Relaxed point defects in TiSi8N12 (Pm)

Each is one defect in a periodic cell, named by the atoms that it adds and removes. Nearby atoms may have rearranged, and its site needn't be the most stable one. Unless it was free, the lattice is the bulk crystal's, which may come from another functional.

N in place of one Ti atom (N97Si64Ti7, charge -1), loosely relaxed in r2SCAN:
168
Lattice="-3.771 -5.8624 6.6595 -3.771 5.8624 6.6595 -19.2955 0 -6.7611" pbc="T T T"
Si -18.996 -0.001 -4.252
Si -11.163 0 -3.888
Si -15.461 -1.412 -2.609
N -21.029 -0.001 -2.617
N -19.616 0.001 -2.617
Si -15.461 1.41 -2.609
N -19.102 -2.88 -2.461
N -19.102 2.881 -2.46
N -21.663 -1.198 -2.199
N -16.357 -0.001 -2.168
N -11.355 0.001 -2.165
N -8.554 0 -2.198
N -21.662 1.198 -2.198
N -13.817 -1.448 -1.924
N -13.817 1.447 -1.924
Ti -20.779 -2.775 -1.597
Si -5.317 0 -1.623
Ti -20.779 2.774 -1.594
Si -12.965 -0.001 -1.485
Si -9.956 0.001 -1.156
Ti -17.721 -2.925 -1.127
Ti -17.721 2.924 -1.127
Ti -18.297 -0.001 -1.028
N -9.915 -1.464 -0.209
N -9.915 1.465 -0.209
N -17.604 -4.402 0.003
N -17.64 -1.444 -0.023
N -17.642 1.443 -0.022
N -17.603 4.402 0.003
N -5.117 -0.001 0.104
N -12.769 -2.928 0.25
N -20.082 0 0.237
N -12.769 2.926 0.25
N -20.297 -2.932 0.27
N -12.763 -0.001 0.254
N -20.295 2.931 0.272
Si -5.074 -1.465 1.052
Si -5.074 1.463 1.052
Si -20.332 -4.397 1.21
Si -12.74 -1.465 1.198
Si -20.289 -1.424 1.168
Si -20.289 1.423 1.169
Si -12.739 1.463 1.198
Si -20.331 4.396 1.211
Si -2.057 -1.472 1.331
Si -2.057 1.471 1.33
Si -9.744 -1.464 1.518
Si -9.744 1.464 1.518
N -1.176 0 1.588
Si -17.397 -4.399 1.703
Si -17.378 -1.464 1.671
Si -17.378 1.463 1.671
Si -17.396 4.398 1.703
N -8.905 -2.932 1.95
N -8.905 2.932 1.95
N -21.842 -1.46 2.013
N -8.901 0 1.955
N -21.842 1.46 2.013
N -21.864 4.411 2.049
N -21.864 -4.411 2.05
N -16.529 -2.932 2.112
N -6.491 -1.466 2.079
N -3.654 -1.456 2.058
N -16.523 -0.001 2.111
N -6.491 1.466 2.08
N -3.654 1.453 2.059
N -16.528 2.93 2.112
N -11.334 -4.397 2.216
N -11.332 -1.467 2.219
N -11.332 1.465 2.219
N -11.334 4.394 2.216
N -19 -4.412 2.323
N -14.125 -4.399 2.25
N -18.966 -1.497 2.314
N -14.121 -1.468 2.257
N -18.965 1.495 2.314
N -14.121 1.467 2.257
N -18.999 4.411 2.324
N -14.125 4.398 2.251
Si -22.673 -2.931 2.484
Si -22.669 0 2.476
Si -22.674 2.932 2.484
Si -7.295 -2.927 2.603
Si -7.288 0 2.617
Si -7.295 2.927 2.603
Si -14.932 -2.933 2.766
Si -14.928 0 2.764
Si -14.932 2.933 2.766
Si -3.926 -1.422 3.772
Si -3.926 1.421 3.773
Si -11.531 -4.396 3.939
Si -11.531 -1.467 3.941
Si -11.531 1.467 3.941
Si -11.531 4.396 3.939
Si -19.12 -1.477 4.018
Si -19.12 1.475 4.018
N -22.861 0 4.185
N -4.821 -0.001 4.216
N -7.498 -2.913 4.325
N -4.713 -2.889 4.296
N -7.516 0.001 4.34
N -7.498 2.915 4.325
N -4.713 2.888 4.296
N -19.901 -2.927 4.505
N -15.129 -2.947 4.49
N -12.329 -2.932 4.46
N -25.478 -1.534 4.479
N -19.876 -0.001 4.491
N -15.111 0.001 4.487
N -12.32 0 4.463
N -25.478 1.532 4.478
N -19.9 2.925 4.506
N -15.129 2.949 4.49
N -12.329 2.932 4.46
N -9.925 -4.394 4.609
N -9.929 -1.467 4.616
N -9.929 1.467 4.616
N -9.925 4.394 4.609
N -17.529 -1.468 4.732
N -17.529 1.467 4.733
Si -9.08 -2.93 5.04
Ti -24.533 0 5.035
Si -9.094 0 5.047
Si -9.08 2.929 5.039
Si -16.737 -2.95 5.171
Si -16.708 -0.001 5.175
Si -16.737 2.949 5.171
Si -6.1 -2.906 5.349
Si -6.1 2.905 5.35
Si -6.118 0 5.362
Si -13.731 -2.934 5.501
Ti -21.479 0 5.526
Si -13.72 0.001 5.501
Si -13.731 2.935 5.501
N -6.084 -4.375 6.27
N -6.056 -1.456 6.321
N -6.056 1.456 6.321
N -6.083 4.375 6.27
N -13.689 -1.466 6.446
N -13.689 1.468 6.446
N -8.884 -2.93 6.769
N -8.89 -0.001 6.776
N -8.884 2.928 6.769
N -24.079 -0.001 6.919
N -16.533 -0.001 6.911
Si -8.846 -1.467 7.721
Si -8.847 1.466 7.721
Si -16.513 -1.468 7.853
Si -16.513 1.466 7.853
Si -5.832 -1.466 8.058
Si -5.832 1.465 8.058
Si -13.518 -1.466 8.173
Si -13.518 1.466 8.173
N -4.975 -2.936 8.474
N -4.988 -0.001 8.508
N -4.975 2.935 8.474
N -12.674 0 8.603
N -7.443 -1.473 8.743
N -7.443 1.469 8.743
N -10.26 -1.468 8.752
N -20.311 0 8.801
N -10.26 1.468 8.752
Si -11.066 0 9.267
Si -7.698 -1.481 10.461
Si -7.698 1.479 10.461
N -8.524 -0.001 10.93
N -11.281 0.001 10.985
Si -9.881 0 12.006

N in place of one Ti atom (N97Si64Ti7, charge -3), loosely relaxed in r2SCAN:
168
Lattice="-3.771 -5.8624 6.6595 -3.771 5.8624 6.6595 -19.2955 0 -6.7611" pbc="T T T"
Si -18.942 -0.056 -4.178
Si -15.421 -1.378 -2.624
Si -15.43 1.429 -2.611
N -19.19 -0.211 -2.519
N -19.055 2.858 -2.523
N -21.781 1.489 -2.263
N -11.341 0.022 -2.159
N -8.561 0.013 -2.197
N -16.23 0.022 -2.13
N -13.767 -1.433 -1.936
N -13.772 1.481 -1.93
N -20.991 -0.899 -1.749
Ti -20.771 2.781 -1.662
Ti -20.622 -2.847 -1.637
Si -5.342 0.009 -1.637
Si -12.959 0.024 -1.492
Ti -17.675 -2.884 -1.161
Si -9.957 0.016 -1.15
Ti -17.723 2.942 -1.148
Ti -18.306 0.02 -0.938
N -9.908 -1.45 -0.201
N -9.909 1.481 -0.201
N -17.551 -4.368 -0.018
N -17.569 -1.471 0.001
N -17.541 1.527 -0.009
N -17.558 4.44 -0.016
N -5.193 0.01 0.082
N -20.221 2.911 0.247
N -20.23 -2.951 0.273
N -12.766 -2.908 0.252
N -19.942 0.007 0.323
N -12.763 0.02 0.255
N -12.766 2.949 0.254
Si -5.145 -1.463 1.004
Si -5.114 1.467 1.046
Si -20.313 -4.42 1.187
Si -20.247 -1.454 1.163
Si -12.751 -1.445 1.196
Si -20.244 1.445 1.167
Si -12.752 1.485 1.195
Si -20.304 4.374 1.16
Si -2.093 -1.479 1.375
Si -2.092 1.449 1.41
Si -9.756 -1.452 1.527
Si -9.755 1.479 1.527
Si -17.388 -4.373 1.681
Si -17.363 -1.449 1.677
Si -17.356 1.499 1.667
Si -17.385 4.422 1.68
N -1.246 -0.025 1.79
N -21.84 -1.488 1.933
N -21.838 1.412 1.919
N -21.872 4.36 1.928
N -21.878 -4.452 1.966
N -8.923 -2.919 1.965
N -3.747 -1.476 1.984
N -8.927 0.012 1.966
N -3.724 1.452 2.042
N -8.922 2.944 1.963
N -16.517 -2.916 2.142
N -6.535 -1.458 2.073
N -16.516 0.023 2.139
N -6.535 1.47 2.072
N -16.514 2.966 2.142
N -11.345 -4.381 2.216
N -11.344 -1.453 2.22
N -11.345 1.481 2.217
N -11.344 4.411 2.217
N -18.98 -4.401 2.314
N -14.117 -4.378 2.263
N -18.938 -1.495 2.335
N -14.117 -1.446 2.267
N -18.93 1.524 2.334
N -14.117 1.489 2.268
N -18.982 4.42 2.304
N -14.115 4.422 2.265
Si -22.66 -2.969 2.446
Si -22.656 -0.035 2.437
Si -22.65 2.882 2.412
Si -7.31 -2.924 2.624
Si -7.314 0.01 2.625
Si -7.304 2.938 2.623
Si -14.939 -5.84 2.774
Si -14.932 -2.914 2.777
Si -14.931 0.022 2.774
Si -14.931 2.958 2.777
Si -4.073 -1.438 3.671
Si -3.952 1.472 3.783
Si -11.545 -4.383 3.934
Si -11.543 -1.455 3.938
Si -11.547 1.475 3.934
Si -11.547 4.408 3.934
Si -19.117 -1.458 4.025
Si -19.103 1.494 4.021
N -22.855 -0.068 4.136
N -22.78 2.782 4.115
N -4.819 -2.916 4.232
N -4.848 0.002 4.217
N -4.863 2.932 4.201
N -7.531 -2.922 4.343
N -2.489 -1.556 4.27
N -7.542 0.002 4.344
N -7.548 2.928 4.337
N -19.868 -2.91 4.507
N -15.11 -2.917 4.502
N -12.333 -2.919 4.463
N -25.542 -1.497 4.5
N -19.865 0.023 4.49
N -15.099 0.019 4.501
N -12.331 0.01 4.463
N -25.532 1.477 4.503
N -12.333 2.943 4.462
N -19.838 2.957 4.505
N -15.108 2.958 4.502
N -9.945 -4.384 4.596
N -9.949 -1.458 4.613
N -9.954 1.464 4.606
N -9.949 4.402 4.598
N -17.514 -1.444 4.744
N -17.507 1.484 4.744
Si -9.108 -2.922 5.043
Ti -24.542 -0.012 5.01
Si -9.12 2.93 5.03
Si -9.113 0.005 5.051
Si -16.726 -2.923 5.168
Si -16.703 0.019 5.176
Si -16.724 2.968 5.166
Si -6.134 2.925 5.35
Si -6.123 -2.931 5.368
Si -6.133 -0.002 5.365
Si -13.726 -2.917 5.511
Ti -21.498 0.027 5.504
Si -13.719 0.014 5.513
Si -13.725 2.947 5.512
N -6.078 -4.397 6.31
N -6.086 -1.466 6.317
N -6.089 1.461 6.312
N -6.089 4.389 6.294
N -13.679 -1.451 6.46
N -13.678 1.481 6.459
N -8.933 -2.924 6.765
N -8.921 0.003 6.775
N -8.955 2.921 6.751
N -24.015 -0.012 6.886
N -16.53 0.019 6.917
Si -8.864 -1.465 7.726
Si -8.867 1.469 7.724
Si -16.52 -1.447 7.855
Si -16.521 1.488 7.854
Si -5.848 -1.48 8.062
Si -5.849 1.453 8.056
Si -13.523 -1.453 8.187
Si -13.525 1.478 8.187
N -4.993 -2.943 8.466
N -4.999 -0.013 8.482
N -4.997 2.917 8.462
N -12.691 0.013 8.624
N -10.296 -1.458 8.737
N -7.466 -1.473 8.736
N -10.293 1.475 8.743
N -7.467 1.468 8.735
N -20.299 0.025 8.797
Si -11.073 0.008 9.281
Si -7.736 -1.483 10.466
Si -7.716 1.47 10.47
N -8.59 0.001 10.89
N -11.304 0.006 10.997
Si -9.891 0 12.017

N in place of one Ti atom (N97Si64Ti7, charge -5), loosely relaxed in r2SCAN:
168
Lattice="-3.771 -5.8624 6.6595 -3.771 5.8624 6.6595 -19.2955 0 -6.7611" pbc="T T T"
Si -18.812 0.201 -4.395
N -18.537 0.768 -2.784
Si -15.409 -1.523 -2.677
Si -15.469 1.325 -2.676
N -18.997 -2.464 -2.57
N -21.792 -1.366 -2.184
N -16.145 -0.128 -2.164
N -11.36 -0.066 -2.155
N -8.583 -0.027 -2.18
N -13.789 1.379 -1.952
N -13.76 -1.561 -1.946
N -19.485 1.14 -1.849
Ti -20.739 -2.702 -1.75
Ti -20.752 2.666 -1.691
Si -5.36 -0.005 -1.574
Si -12.997 -0.082 -1.505
Ti -17.951 2.664 -1.345
Ti -17.746 -2.997 -1.155
Si -9.986 -0.039 -1.139
Ti -18.235 -0.055 -1.028
N -9.921 -1.503 -0.183
N -9.921 1.424 -0.18
N -17.535 4.213 -0.11
N -17.485 -1.622 -0.012
N -17.411 1.31 -0.038
N -20.099 -2.861 0.119
N -5.191 0.005 0.147
N -20.157 2.94 0.179
N -12.768 -3.007 0.261
N -12.779 -0.078 0.255
N -19.982 0.01 0.285
N -12.774 2.85 0.261
Si -20.25 -4.334 1.01
Si -5.118 -1.459 1.105
Si -20.217 -1.406 1.103
Si -20.221 1.462 1.103
Si -5.118 1.47 1.109
Si -20.237 4.419 1.064
Si -12.767 -1.54 1.202
Si -12.767 1.386 1.201
Si -2.115 1.524 1.443
Si -9.763 -1.494 1.548
Si -2.093 -1.401 1.471
Si -17.386 -4.508 1.631
N -21.896 -4.21 1.577
Si -17.336 1.364 1.617
Si -9.76 1.433 1.551
Si -17.371 4.273 1.57
Si -17.359 -1.575 1.658
N -21.836 -1.318 1.785
N -21.831 4.547 1.804
N -1.227 0.077 1.86
N -21.814 1.602 1.898
N -8.938 -2.96 1.993
N -8.935 -0.03 1.993
N -8.935 2.9 1.998
N -16.521 -3.053 2.15
N -6.559 -1.477 2.105
N -3.727 -1.429 2.098
N -6.562 1.46 2.106
N -3.731 1.495 2.121
N -16.502 2.841 2.123
N -16.526 5.749 2.103
N -18.994 -4.47 2.234
N -11.357 -4.441 2.235
N -11.357 -1.51 2.231
N -16.517 -0.109 2.171
N -11.357 1.417 2.23
N -18.952 4.345 2.245
N -11.354 4.349 2.235
N -14.119 -4.485 2.284
Si -22.642 -2.756 2.332
N -18.935 -1.571 2.306
N -14.116 -1.556 2.291
N -14.112 1.379 2.294
N -18.907 1.457 2.291
N -14.111 4.316 2.288
Si -22.62 0.132 2.382
Si -22.607 3.094 2.413
Si -7.322 -2.938 2.668
Si -7.315 -0.009 2.678
Si -7.313 2.926 2.683
Si -14.951 -3.024 2.786
Si -14.945 -0.089 2.791
Si -14.946 2.85 2.779
Si -14.963 5.774 2.77
Si -11.568 -1.496 3.95
Si -3.964 -1.401 3.851
Si -11.574 1.438 3.946
Si -4.054 1.498 3.868
Si -11.564 -4.426 3.954
N -22.852 -2.41 3.977
Si -19.169 -1.592 3.999
Si -19.137 1.387 3.974
Si -11.568 4.372 3.952
N -22.806 0.346 4.073
N -4.967 0.011 4.175
N -4.978 3.011 4.163
N -4.859 -2.895 4.26
N -19.927 -3.041 4.431
N -7.566 -2.918 4.383
N -25.531 -1.477 4.447
N -19.882 -0.091 4.437
N -7.598 0.017 4.386
N -7.596 2.944 4.393
N -15.122 -3.002 4.517
N -12.352 -2.962 4.481
N -15.114 -0.075 4.523
N -12.353 -0.031 4.478
N -25.509 1.537 4.481
N -19.883 2.838 4.455
N -15.113 2.857 4.512
N -12.352 2.905 4.478
N -9.973 -4.404 4.643
N -9.986 -1.475 4.651
N -17.534 1.377 4.749
N -9.997 1.461 4.653
N -9.984 4.395 4.651
N -17.547 -1.555 4.752
Ti -24.485 0.002 4.881
N -2.832 1.57 4.911
Si -9.137 -2.935 5.087
Si -9.158 -0.001 5.09
Si -9.158 2.926 5.092
Si -16.758 -3.029 5.162
Si -16.742 -0.09 5.172
Si -16.74 2.85 5.164
Si -6.14 -2.894 5.399
Si -6.168 0.036 5.388
Si -6.165 2.986 5.395
Si -13.748 -2.973 5.529
Ti -21.519 -0.157 5.468
Si -13.741 -0.042 5.533
Si -13.744 2.891 5.527
N -6.13 -1.421 6.344
N -6.121 1.513 6.339
N -6.127 -4.36 6.35
N -6.104 4.442 6.365
N -13.684 -1.507 6.484
N -13.684 1.426 6.482
N -21.273 1.317 6.601
N -8.962 -2.928 6.808
N -23.93 0.018 6.759
N -8.969 0.009 6.809
N -8.968 2.934 6.812
N -16.537 -0.078 6.925
Si -8.899 -1.458 7.761
Si -8.883 1.472 7.769
Si -16.533 -1.544 7.864
Si -16.536 1.39 7.865
Si -5.885 -1.406 8.094
Si -5.855 1.529 8.087
Si -13.531 -1.501 8.214
Si -13.537 1.436 8.212
N -5.042 -2.871 8.47
N -5.015 0.06 8.494
N -4.997 2.994 8.513
N -12.712 -0.027 8.658
N -10.338 -1.464 8.76
N -7.509 -1.417 8.756
N -10.318 1.459 8.781
N -7.484 1.507 8.766
Si -11.096 -0.006 9.326
Si -7.747 -1.448 10.498
Si -7.727 1.52 10.51
N -8.6 0.048 10.937
N -11.326 0.005 11.044
Si -9.9 0.037 12.063

N in place of one Ti atom (N97Si64Ti7, charge -2, atomic moments summing to 0.7 μB), loosely relaxed in r2SCAN:
168
Lattice="-3.771 -5.8624 6.6595 -3.771 5.8624 6.6595 -19.2955 0 -6.7611" pbc="T T T"
Si -18.993 -0.038 -4.269
Si -11.17 0.012 -3.878
Si -15.446 -1.404 -2.612
N -19.422 -0.201 -2.57
Si -15.455 1.427 -2.604
N -19.038 -3.04 -2.493
N -19.061 2.797 -2.486
N -11.357 0.012 -2.154
N -8.564 0.011 -2.195
N -21.774 1.462 -2.192
N -20.509 -0.858 -2.098
N -16.315 0.007 -2.142
N -13.806 -1.438 -1.919
N -13.809 1.461 -1.921
Ti -20.685 -2.778 -1.638
Si -5.332 0.01 -1.636
Ti -20.805 2.796 -1.632
Si -12.967 0.012 -1.479
Ti -17.694 -2.928 -1.122
Si -9.959 0.011 -1.146
Ti -17.742 2.934 -1.128
Ti -18.18 0.013 -0.977
N -9.919 -1.455 -0.201
N -9.921 1.475 -0.201
N -17.589 -4.394 0.011
N -17.58 -1.449 0.004
N -17.562 1.48 0.006
N -17.594 4.423 0.006
N -5.184 0.013 0.085
N -20.275 -2.935 0.267
N -12.78 -2.916 0.258
N -19.998 -0.003 0.288
N -12.777 0.01 0.261
N -20.254 2.911 0.273
N -12.783 2.937 0.256
Si -5.152 -1.465 1.003
Si -5.104 1.467 1.052
Si -20.332 -4.412 1.195
Si -12.751 -1.454 1.206
Si -20.27 -1.433 1.176
Si -20.266 1.423 1.169
Si -12.753 1.475 1.203
Si -20.322 4.373 1.186
Si -2.106 -1.48 1.416
Si -2.095 1.477 1.372
Si -9.756 -1.456 1.528
Si -9.756 1.476 1.528
Si -17.402 -4.39 1.711
Si -17.372 -1.458 1.702
N -1.232 0.009 1.694
Si -17.367 1.481 1.699
Si -17.399 4.411 1.704
N -21.88 -4.45 2.016
N -8.925 -2.925 1.962
N -21.841 -1.492 1.986
N -3.759 -1.482 1.979
N -8.927 0.01 1.964
N -21.831 1.415 1.983
N -8.921 2.94 1.962
N -21.875 4.373 1.999
N -16.531 -2.93 2.142
N -6.54 -1.458 2.062
N -16.525 0.009 2.148
N -6.525 1.47 2.074
N -3.702 1.462 2.055
N -16.527 2.954 2.141
N -11.349 -4.388 2.218
N -11.346 -1.458 2.224
N -11.349 1.476 2.219
N -11.347 4.404 2.217
N -19.007 -4.408 2.326
N -14.131 -4.389 2.261
N -18.956 -1.506 2.337
N -14.129 -1.459 2.267
N -18.95 1.51 2.335
N -14.128 1.48 2.268
N -19.001 4.421 2.325
N -14.128 4.412 2.263
Si -22.668 2.878 2.436
Si -22.681 -2.962 2.474
Si -22.671 -0.034 2.459
Si -7.309 -2.922 2.61
Si -7.311 0.009 2.615
Si -7.3 2.937 2.62
Si -14.936 -2.925 2.782
Si -14.929 0.011 2.783
Si -14.934 2.948 2.782
Si -3.93 -1.4 3.692
Si -3.933 1.484 3.799
Si -11.539 -4.386 3.941
Si -11.535 -1.46 3.946
N -2.218 -1.386 3.894
Si -11.543 1.47 3.939
Si -11.545 4.405 3.938
Si -19.127 -1.469 4.035
Si -19.117 1.479 4.028
N -22.867 -0.078 4.166
N -4.786 -0.002 4.243
N -4.845 2.947 4.21
N -7.503 -2.914 4.331
N -4.724 -2.865 4.277
N -7.519 0.004 4.336
N -7.537 2.933 4.335
N -19.896 -2.919 4.523
N -15.128 -2.933 4.504
N -12.335 -2.922 4.466
N -25.538 -1.48 4.487
N -19.881 0.009 4.501
N -15.11 0.01 4.504
N -12.33 0.005 4.467
N -25.488 1.531 4.466
N -19.876 2.937 4.52
N -12.337 2.938 4.463
N -15.127 2.956 4.505
N -9.932 -4.381 4.588
N -9.933 -1.461 4.608
N -9.943 1.462 4.594
N -9.944 4.403 4.595
N -17.528 -1.456 4.743
N -17.525 1.475 4.746
Si -9.085 -2.923 5.039
Ti -24.556 0.005 5.019
Si -9.096 0.005 5.042
Si -9.113 2.93 5.024
Si -16.739 -2.937 5.177
Si -16.711 0.009 5.183
Si -16.738 2.959 5.178
Si -6.091 -2.902 5.351
Si -6.107 0.004 5.353
Si -6.129 2.94 5.356
Si -13.731 -2.923 5.513
Ti -21.504 0.005 5.52
Si -13.72 0.008 5.515
Si -13.731 2.943 5.513
N -6.078 -4.367 6.291
N -6.07 -1.451 6.318
N -6.078 1.465 6.302
N -6.082 4.397 6.304
N -13.69 -1.457 6.458
N -13.69 1.476 6.457
N -8.959 2.921 6.745
N -8.917 -2.925 6.765
N -8.913 0.005 6.769
N -24.058 -0.012 6.906
N -16.543 0.01 6.919
Si -8.864 -1.462 7.717
Si -8.863 1.473 7.715
Si -16.523 -1.456 7.859
Si -16.524 1.477 7.859
Si -5.838 1.458 8.036
Si -5.848 -1.466 8.056
Si -13.524 -1.458 8.188
Si -13.528 1.473 8.187
N -4.964 2.906 8.432
N -4.99 -2.93 8.477
N -4.991 -0.007 8.489
N -12.689 0.01 8.62
N -10.288 -1.457 8.736
N -7.461 -1.46 8.732
N -10.279 1.477 8.747
N -7.453 1.477 8.726
N -20.315 0.011 8.815
Si -11.07 0.008 9.278
Si -7.745 -1.462 10.453
Si -7.703 1.497 10.453
N -8.564 0.031 10.908
N -11.293 0.007 10.995
Si -9.887 0.009 12.026

N in place of one Ti atom (N97Si64Ti7, charge -4, atomic moments summing to 0.7 μB), loosely relaxed in r2SCAN:
168
Lattice="-3.771 -5.8624 6.6595 -3.771 5.8624 6.6595 -19.2955 0 -6.7611" pbc="T T T"
Si -18.837 0.087 -4.545
N -18.966 0.366 -2.817
Si -15.461 -1.479 -2.703
Si -15.483 1.373 -2.722
N -18.945 -2.424 -2.644
N -19.095 1.68 -2.595
N -21.762 -1.479 -2.192
N -16.274 -0.06 -2.249
N -8.599 -0.032 -2.17
N -11.378 -0.045 -2.132
N -21.859 1.466 -2.07
N -13.824 -1.514 -1.937
N -13.841 1.407 -1.94
Ti -20.704 -2.817 -1.838
Ti -20.71 2.764 -1.786
Si -5.377 -0.021 -1.553
Si -13.017 -0.05 -1.493
Ti -17.774 -3.011 -1.238
Ti -17.861 2.926 -1.197
Si -9.994 -0.037 -1.119
Ti -18.165 -0.056 -1.04
N -9.934 -1.502 -0.166
N -9.938 1.428 -0.169
N -17.476 -1.562 -0.088
N -17.483 1.384 -0.068
N -17.435 4.318 -0.026
N -20.112 -2.896 0.065
N -19.942 -0.001 0.131
N -20.067 2.922 0.1
N -5.205 -0.018 0.169
N -12.797 -2.984 0.263
N -12.799 -0.052 0.264
N -12.799 2.875 0.262
Si -20.245 -4.356 0.992
Si -20.242 -1.426 1.026
Si -20.2 1.448 1.012
Si -20.206 4.401 0.995
Si -5.131 -1.482 1.125
Si -5.126 1.446 1.13
Si -12.772 -1.518 1.211
Si -12.773 1.412 1.212
Si -2.122 -1.459 1.463
Si -2.109 1.498 1.489
Si -17.365 -4.472 1.605
Si -17.342 -1.538 1.603
Si -9.769 -1.499 1.565
Si -17.337 1.405 1.611
Si -9.769 1.431 1.563
Si -17.348 4.336 1.649
N -21.828 -4.286 1.71
N -21.825 4.471 1.678
N -1.238 0.014 1.773
N -21.797 1.568 1.768
N -21.793 -1.38 1.886
N -8.941 -2.966 2.007
N -8.942 -0.033 2.01
N -8.941 2.898 2.003
N -16.513 -3.006 2.106
N -6.559 -1.49 2.142
N -3.738 -1.467 2.122
N -16.509 -0.069 2.117
N -6.56 1.441 2.142
N -3.736 1.455 2.134
N -16.513 2.867 2.147
N -18.974 -4.443 2.208
N -11.366 -4.438 2.242
N -18.93 -1.537 2.223
N -11.366 -1.507 2.244
N -11.366 1.425 2.243
N -18.924 1.454 2.241
N -18.965 4.374 2.232
N -11.367 4.355 2.242
N -16.525 5.805 2.154
N -14.122 -4.456 2.298
N -14.123 -1.526 2.3
N -14.121 1.41 2.304
Si -22.594 3.043 2.345
N -14.123 4.344 2.302
Si -22.571 0.127 2.402
Si -7.328 -2.954 2.695
Si -22.609 -2.841 2.654
Si -7.327 -0.025 2.701
Si -7.329 2.906 2.695
Si -14.955 -2.993 2.788
Si -14.948 -0.06 2.792
Si -14.945 2.877 2.801
Si -14.953 5.809 2.8
Si -19.179 -1.546 3.918
Si -3.956 -1.464 3.877
Si -19.153 1.412 3.934
Si -3.981 1.44 3.887
Si -11.576 -4.429 3.965
Si -11.577 -1.5 3.966
Si -11.579 1.432 3.964
Si -11.578 4.365 3.964
N -22.736 0.682 4.053
N -4.855 -2.945 4.296
N -22.796 -1.867 4.267
N -4.892 -0.024 4.273
N -4.907 2.921 4.263
N -19.982 -2.992 4.367
N -7.57 -2.938 4.413
N -19.91 -0.064 4.373
N -7.578 -0.019 4.418
N -19.908 2.867 4.405
N -7.589 2.908 4.409
N -15.152 -2.988 4.518
N -12.371 -2.965 4.489
N -25.563 -1.517 4.498
N -15.142 -0.053 4.52
N -12.369 -0.034 4.488
N -25.508 1.418 4.482
N -15.142 2.89 4.528
N -12.368 2.898 4.489
N -9.987 -4.418 4.661
N -17.583 -1.529 4.725
N -9.992 -1.49 4.667
N -17.564 1.406 4.73
N -9.996 1.44 4.667
N -9.991 4.375 4.664
Ti -24.38 -0.075 4.797
Si -9.146 -2.952 5.11
Si -9.152 -0.022 5.112
Si -9.158 2.907 5.11
Si -16.786 -2.999 5.166
Si -16.769 -0.063 5.171
Si -16.776 2.886 5.168
Si -6.143 -2.932 5.431
Ti -21.559 -0.113 5.389
Si -6.149 -0.016 5.433
Si -6.166 2.921 5.422
Si -13.769 -2.971 5.535
Si -13.762 -0.039 5.537
Si -13.761 2.895 5.542
N -6.123 -4.383 6.389
N -6.102 -1.473 6.4
N -6.116 1.455 6.383
N -6.135 4.385 6.373
N -13.711 -1.505 6.488
N -13.707 1.427 6.49
N -21.261 1.336 6.577
N -23.884 0.007 6.702
N -8.971 -2.949 6.833
N -8.971 -0.018 6.835
N -8.975 2.91 6.832
N -16.565 -0.056 6.923
Si -8.894 -1.483 7.79
Si -8.894 1.448 7.791
Si -16.545 -1.52 7.871
Si -16.543 1.412 7.87
Si -5.869 1.469 8.132
Si -13.542 -1.502 8.22
Si -5.858 -1.465 8.159
Si -13.542 1.43 8.222
N -5.01 2.942 8.534
N -5.012 -2.912 8.639
N -5.002 0.011 8.583
N -12.713 -0.034 8.664
N -10.327 -1.488 8.806
N -7.502 -1.462 8.795
N -10.323 1.442 8.81
N -7.496 1.462 8.796
Si -11.101 -0.024 9.353
Si -7.771 -1.495 10.531
Si -7.742 1.458 10.539
N -8.623 -0.007 10.968
N -11.341 -0.011 11.071
Si -9.921 0.002 12.098
